Relaxed point defects in Sr2Si5N8 (Pmn21)

Each is one defect in a periodic cell, named by the atoms that it adds and removes. Nearby atoms may have rearranged, and its site needn't be the most stable one. Unless it was free, the lattice is the bulk crystal's, which may come from another functional.

Si in place of one N atom (N63Si41Sr16, charge +4, atomic moments summing to 0.6 μB), loosely relaxed in r2SCAN:
120
Lattice="0 6.8344 -9.3306 0 6.8344 9.3306 11.4143 6.8344 0" pbc="T T T"
N 5.707 10.767 -8.438
Si 7.102 11.384 -7.601
N 10.02 12.899 -7.58
N 2.676 8.108 -6.152
N 10.003 10.477 -5.974
N 4.295 10.554 -6.019
N 7.141 10.658 -5.985
Sr 0 7.775 -5.755
Si 2.829 9.686 -5.568
Si 8.499 9.638 -5.499
Si 5.7 10.902 -4.977
Si 11.403 10.88 -4.948
Sr 2.961 6.031 -4.652
Sr 8.507 12.865 -4.608
N 11.3 12.429 -4.399
N 5.673 12.463 -4.401
N 5.724 9.648 -3.779
N 0.003 9.737 -3.764
N 2.864 9.742 -3.801
N 8.554 9.696 -3.753
N 1.409 7.432 -3.027
Si 1.453 9.104 -2.999
Si 4.277 9.103 -2.964
Si 9.963 15.976 -2.978
Si 5.707 6.444 -2.901
N 4.299 7.424 -2.863
Si 7.136 9.073 -2.92
Si 9.969 9.145 -2.914
Si 5.712 13.275 -2.898
Si 11.398 13.334 -2.948
N 7.121 14.253 -2.863
N 10.005 14.311 -2.899
N 7.125 7.399 -2.829
N 0.022 5.664 -1.459
N 1.456 3.184 -1.37
N 5.696 5.525 -1.445
N 4.28 9.866 -1.356
N 9.981 10.011 -1.374
N 5.736 12.347 -1.446
N 9.962 16.741 -1.354
Sr 2.839 5.944 -1.295
N 1.438 9.824 -1.348
N 7.137 9.816 -1.308
Sr 8.546 12.78 -1.258
N 7.131 16.69 -1.347
Sr 8.457 5.972 -1.196
Sr 2.966 12.788 -1.208
Si 0.013 10.749 -1
Si 0.005 4.129 -0.91
Si 5.719 10.782 -0.876
Si 2.874 2.799 -0.326
Si 2.895 9.52 -0.343
Si 8.575 9.613 -0.317
Si 8.525 16.375 -0.341
Sr 0.041 1.481 -0.168
Sr 5.624 7.628 -0.007
Sr 11.381 14.441 0.027
Sr 5.752 14.476 -0.026
N 2.906 7.976 0.251
N 8.786 8.061 0.274
N 8.581 14.833 0.259
N 2.742 14.904 0.251
Si 11.36 19.513 0.671
N 0 3.988 0.856
N 2.86 4.029 0.883
N 2.878 10.736 0.899
N 5.701 10.748 0.89
N 8.56 10.85 0.885
N 8.522 17.581 0.904
N 11.41 17.674 0.899
N 1.365 12.947 1.633
Si 4.295 4.544 1.736
Si 1.421 4.592 1.711
N 7.243 6.235 1.749
Si 8.618 7.232 1.737
Si 4.305 11.354 1.734
Si 7.116 11.379 1.717
Si 9.992 11.414 1.722
Si 2.797 14.074 1.718
N 1.428 6.264 1.796
Si 2.866 7.188 1.776
Si 1.531 11.21 1.802
N 4.134 13.033 1.815
N 7.108 13.057 1.808
N 9.954 13.084 1.847
Si 8.524 14.021 1.773
Si 9.875 17.993 1.823
N 4.272 6.216 1.911
N 2.831 8.121 3.223
N 8.698 8.101 3.204
N 8.469 14.932 3.233
N 1.424 3.843 3.323
N 4.294 10.611 3.337
N 7.137 10.586 3.31
N 10.008 10.653 3.327
Sr 11.413 14.556 3.337
Sr 5.731 7.719 3.42
N 1.441 10.606 3.38
Sr 5.703 14.55 3.411
Si 2.897 9.656 3.828
Si 8.586 9.688 3.769
Si 0.008 4.12 4.333
Si 5.724 10.898 4.348
Sr 2.949 5.988 4.641
Sr 8.49 12.82 4.661
N 5.719 12.46 4.925
N 0.012 5.681 4.972
N 0.013 9.593 5.545
N 5.706 9.644 5.545
N 8.551 9.751 5.534
N 2.869 9.698 5.575
Si 0.007 6.637 6.32
Si 1.461 9.147 6.422
Si 4.291 9.082 6.405
Si 7.144 9.098 6.371
N 4.301 7.408 6.522
N 1.406 7.452 6.706
N 10.01 14.28 6.668
N 4.29 9.851 8.002
Si 5.704 10.797 8.455

Si in place of one N atom (N63Si41Sr16, charge -2, atomic moments summing to 0.4 μB), loosely relaxed in r2SCAN:
120
Lattice="0 6.8344 -9.3306 0 6.8344 9.3306 11.4143 6.8344 0" pbc="T T T"
N 5.704 10.754 -8.446
Si 7.158 11.33 -7.626
N 10.03 13.031 -7.633
Si 2.847 7.205 -7.504
N 2.942 8.172 -6.087
N 7.123 10.588 -6.014
N 4.27 10.688 -5.995
N 9.998 10.731 -5.933
Sr 11.386 14.458 -5.828
Si 2.846 9.731 -5.53
Si 8.593 9.722 -5.505
Si 0.097 4.054 -4.971
Si 5.704 10.929 -4.996
Sr 2.9 5.995 -4.729
Sr 8.432 12.809 -4.713
N 5.768 12.482 -4.398
N 0.459 5.528 -4.324
N 11.405 9.631 -3.783
N 5.691 9.686 -3.789
N 2.839 9.802 -3.763
N 11.371 16.574 -3.766
N 8.528 9.795 -3.747
N 10.071 14.098 -3.413
Si 0.071 6.44 -2.951
Si 4.253 9.127 -2.956
Si 9.906 15.738 -2.996
Si 5.624 6.47 -2.892
N 4.22 7.442 -2.925
Si 7.121 9.145 -2.923
Si 1.403 9.234 -2.881
Si 9.955 9.165 -2.936
Si 5.738 13.284 -2.884
N 7.004 7.476 -2.78
N 7.118 14.277 -2.815
N 1.323 7.572 -2.645
N 11.378 12.427 -1.454
N 5.522 5.543 -1.435
N 5.723 12.37 -1.436
N 7.058 16.757 -1.365
N 1.402 3.074 -1.335
Sr 2.818 5.959 -1.255
N 4.38 9.842 -1.328
N 7.164 9.889 -1.326
N 9.986 9.916 -1.334
N 1.602 9.976 -1.298
N 9.669 15.748 -1.308
Sr 2.985 12.755 -1.207
Sr 8.736 13.115 -1.173
Sr 8.143 6.066 -1.019
Si 5.774 10.823 -0.854
Si 11.392 10.86 -0.871
Si 0.52 11.263 -0.597
Si 2.783 2.734 -0.291
Si 2.974 9.602 -0.302
Si 8.581 9.641 -0.311
Si 8.4 16.246 -0.298
Sr 11.402 7.525 -0.147
Sr 0.252 7.834 -0.09
Sr 5.547 14.529 -0.068
Sr 5.649 7.706 -0.003
N 2.957 8.044 0.286
N 8.561 8.108 0.315
N 2.694 14.851 0.322
N 7.877 14.886 0.544
N 2.852 4.009 0.887
N 2.938 10.81 0.938
N 5.742 10.798 0.914
N 8.552 10.9 0.877
N 11.402 10.851 0.893
N 8.588 17.571 0.879
N 0.053 10.593 1.036
N 9.95 13.224 1.542
Si 1.418 4.59 1.724
Si 4.304 4.563 1.713
Si 8.638 7.199 1.75
Si 4.332 11.435 1.747
Si 9.977 11.529 1.682
Si 10.034 18.171 1.69
N 4.339 6.234 1.772
N 7.232 6.191 1.789
N 1.513 6.268 1.812
Si 2.941 7.203 1.776
Si 1.469 11.333 1.776
Si 7.15 11.327 1.821
N 4.316 13.125 1.756
Si 8.462 14.041 1.883
N 1.561 12.971 2.147
N 7.269 12.906 2.315
N 3.044 8.108 3.232
N 8.686 8.108 3.185
Sr 11.367 14.678 3.225
N 1.405 3.791 3.308
N 1.439 10.445 3.319
N 7.05 10.413 3.327
N 9.921 10.767 3.319
N 8.696 14.979 3.312
Sr 5.752 7.725 3.41
N 4.268 10.702 3.37
Sr 5.733 14.554 3.438
Si 2.897 9.66 3.814
Si 8.572 9.664 3.776
Si 11.387 10.996 4.304
Si 5.707 10.887 4.374
N 0.113 5.814 4.662
Sr 2.795 6.052 4.687
Sr 8.496 12.831 4.821
N 5.749 12.435 4.983
N 8.531 9.64 5.507
N 5.665 9.637 5.569
N 2.837 9.659 5.579
Si 11.32 13.323 6.247
Si 1.403 9.076 6.421
Si 4.249 9.066 6.409
Si 7.136 9.12 6.395
N 4.306 7.394 6.503
N 9.948 14.34 6.493
N 1.348 7.391 6.621
Si 10.344 11.598 7.307
N 4.223 9.809 8.026
Si 5.631 10.797 8.45

Si in place of one Sr atom (N64Si41Sr15, charge +2), loosely relaxed in r2SCAN:
120
Lattice="0 6.8344 -9.3306 0 6.8344 9.3306 11.4143 6.8344 0" pbc="T T T"
N 5.704 10.81 -8.436
N 10.016 13.102 -7.891
Si 7.103 11.355 -7.556
N 2.662 8.145 -6.15
Sr 0.005 7.957 -6.073
N 4.257 10.608 -6.012
N 7.075 10.56 -5.988
N 9.961 10.728 -6.001
Si 2.817 9.703 -5.537
Si 8.535 9.713 -5.508
Si 0 4.176 -4.965
Si 5.663 10.918 -4.974
Sr 2.922 6.086 -4.633
Sr 8.49 12.914 -4.63
N 11.412 12.595 -4.472
N 5.649 12.476 -4.391
N -0.001 2.916 -3.768
N 0 9.58 -3.795
N 2.849 9.684 -3.774
N 5.681 9.677 -3.772
N 8.562 9.807 -3.763
Si 1.439 9.054 -2.951
Si 9.974 15.89 -2.95
Si -0.001 6.446 -2.888
Si 5.754 6.475 -2.896
N 7.128 7.496 -2.872
Si 4.271 9.084 -2.936
Si 7.136 9.174 -2.941
Si 9.969 9.162 -2.921
Si 5.659 13.309 -2.897
N 4.314 7.404 -2.826
N 7.1 14.237 -2.831
N 1.418 7.4 -2.738
N 9.997 14.237 -2.737
N 11.413 12.272 -1.485
N 5.845 5.563 -1.439
N 1.431 9.922 -1.367
N 7.132 9.981 -1.366
N 5.572 12.398 -1.438
N 9.981 16.759 -1.367
N 1.466 3.018 -1.307
Sr 8.505 6.098 -1.254
N 4.276 9.828 -1.321
N 9.948 9.851 -1.306
Sr 2.909 12.932 -1.255
N 7.136 16.661 -1.322
Sr 2.845 5.886 -1.241
N 0.001 12.518 -1.217
Sr 8.567 12.721 -1.244
Si 0 10.754 -0.952
Si 5.674 10.834 -0.876
Si 0 3.885 -0.834
Si 2.898 2.77 -0.315
Si 2.851 9.56 -0.334
Si 8.515 9.604 -0.315
Si 8.562 16.394 -0.334
Sr -0.001 7.473 0.017
Sr 5.621 7.682 -0.036
Sr 5.791 14.515 -0.035
N 2.764 8.019 0.274
N 8.222 8.072 0.284
N 3.191 14.907 0.281
N 8.651 14.853 0.274
Si 0.003 12.857 0.489
N 0.001 3.951 0.924
N 2.838 4.015 0.903
N 2.888 10.802 0.887
N 5.71 10.81 0.894
N 8.576 10.848 0.904
N 8.525 17.635 0.886
N 11.413 17.841 0.852
N 1.402 13.103 1.442
Si 4.274 4.578 1.728
Si 8.528 7.286 1.73
Si 1.53 11.351 1.743
Si 7.14 11.413 1.729
Si 2.889 14.124 1.729
Si 9.882 18.184 1.744
Si 1.406 4.56 1.753
N 4.266 6.268 1.827
Si 2.825 7.219 1.789
Si 4.312 11.358 1.772
Si 10.009 11.393 1.753
N 7.149 13.102 1.828
Si 8.59 14.053 1.789
N 1.439 6.231 1.91
N 9.975 13.064 1.91
N 7.318 6.155 2.066
N 4.101 12.994 2.058
N 8.756 8.145 3.18
N 2.806 8.168 3.227
N 8.612 15.002 3.227
N 4.337 10.565 3.342
N 7.157 10.607 3.319
N 1.451 10.727 3.328
N 1.401 3.824 3.374
N 10.014 10.657 3.373
Sr 5.661 7.732 3.452
Sr 5.755 14.569 3.453
Sr 0.001 7.649 3.555
Si 2.878 9.714 3.822
Si 8.597 9.703 3.792
Si 0 4.08 4.414
Si 5.75 10.919 4.356
Sr 2.845 6.034 4.657
Sr 8.571 12.868 4.655
N 5.762 12.477 4.939
N -0.001 5.544 5.176
N 5.733 9.679 5.558
N 8.564 9.684 5.556
N 2.851 9.808 5.567
N 1.427 7.476 6.413
Si 7.142 9.083 6.394
Si 1.445 9.162 6.409
Si 4.277 9.175 6.389
N 9.987 14.31 6.415
Si 0 6.59 6.507
N 4.287 7.498 6.46
N 4.281 9.982 7.963
Si 5.74 10.834 8.455

Si in place of one Sr atom (N64Si41Sr15, charge +1, atomic moments summing to 0.5 μB), loosely relaxed in r2SCAN:
120
Lattice="0 6.8344 -9.3306 0 6.8344 9.3306 11.4143 6.8344 0" pbc="T T T"
Si 0 6.591 -8.944
N 5.712 10.807 -8.435
N 10.042 13.064 -7.897
Si 7.124 11.359 -7.563
N 2.648 8.135 -6.158
Sr 0.001 7.935 -6.035
N 4.261 10.593 -6.017
N 7.082 10.571 -5.988
N 9.958 10.748 -5.996
Si 2.813 9.694 -5.545
Si 8.549 9.726 -5.516
Si 0 4.177 -4.97
Si 5.667 10.91 -4.978
Sr 2.9 6.074 -4.644
Sr 8.514 12.906 -4.643
N 0 5.755 -4.445
N 5.64 12.468 -4.394
N 0 2.91 -3.769
N 0 9.584 -3.804
N 2.852 9.682 -3.781
N 5.686 9.668 -3.774
N 8.563 9.796 -3.764
Si 0 6.461 -2.871
Si 5.754 6.465 -2.898
N 7.129 7.483 -2.865
Si 1.436 9.076 -2.94
Si 4.271 9.078 -2.94
Si 7.141 9.161 -2.942
Si 9.973 9.158 -2.919
Si 5.66 13.3 -2.898
Si 9.979 15.911 -2.941
N 4.314 7.396 -2.843
N 7.1 14.23 -2.845
N 1.417 7.418 -2.733
N 9.997 14.253 -2.734
N 0 5.459 -1.465
N 5.83 5.553 -1.44
N 1.433 9.941 -1.371
N 7.132 9.962 -1.361
N 5.586 12.388 -1.44
N 9.981 16.775 -1.371
N 1.468 3.04 -1.315
N 4.278 9.823 -1.326
N 9.946 9.875 -1.315
N 7.135 16.657 -1.326
Sr 2.833 5.896 -1.239
Sr 8.528 6.06 -1.244
N -0.001 12.512 -1.167
Sr 8.581 12.731 -1.24
Sr 2.886 12.895 -1.243
Si 0 10.772 -0.854
Si 5.676 10.823 -0.875
Si 0 3.899 -0.832
Si 2.887 2.763 -0.313
Si 2.845 9.566 -0.334
Si 8.527 9.597 -0.314
Si 8.568 16.4 -0.334
Sr 0 7.541 0.022
Sr 5.644 7.67 -0.03
Sr 5.771 14.505 -0.03
N 2.784 8.018 0.27
N 8.257 8.061 0.279
N 3.159 14.895 0.28
N 8.63 14.852 0.269
N 0 3.961 0.925
N 2.839 4.015 0.902
N 0 10.71 0.907
N 2.874 10.8 0.89
N 5.703 10.807 0.895
N 8.575 10.849 0.902
N 8.54 17.634 0.89
N 1.372 13.064 1.433
Si 4.279 4.573 1.728
Si 8.559 7.255 1.721
Si 1.445 11.318 1.695
Si 7.135 11.407 1.728
Si 2.855 14.089 1.722
Si 9.97 18.152 1.695
Si 1.406 4.568 1.751
N 4.265 6.262 1.836
Si 2.829 7.222 1.787
Si 4.291 11.359 1.768
Si 10.008 11.401 1.751
N 7.149 13.096 1.836
Si 8.585 14.057 1.787
N 1.44 6.239 1.909
N 9.974 13.073 1.909
N 7.301 6.168 2.039
N 4.114 13.003 2.04
N 8.766 8.134 3.173
N 2.807 8.173 3.225
N 8.608 15.008 3.225
N 4.332 10.571 3.342
N 7.154 10.592 3.314
N 1.456 10.748 3.335
N 1.405 3.831 3.372
Sr 5.671 7.727 3.449
N 10.011 10.664 3.371
Sr 5.744 14.561 3.449
Sr 0.001 7.664 3.556
Si 2.865 9.726 3.814
Si 8.601 9.693 3.786
Si 0 4.085 4.414
Si 5.748 10.91 4.352
Sr 2.836 6.037 4.66
Sr 8.578 12.869 4.659
N 5.772 12.468 4.937
N 0 5.55 5.178
N 8.562 9.682 5.549
N 5.728 9.669 5.556
N 2.85 9.796 5.566
N 1.423 7.47 6.434
Si 7.143 9.077 6.39
Si 1.441 9.157 6.412
Si 4.273 9.162 6.389
N 9.991 14.305 6.433
Si -0.001 6.568 6.54
N 4.285 7.484 6.466
N 4.281 9.962 7.969
Si 5.738 10.823 8.455
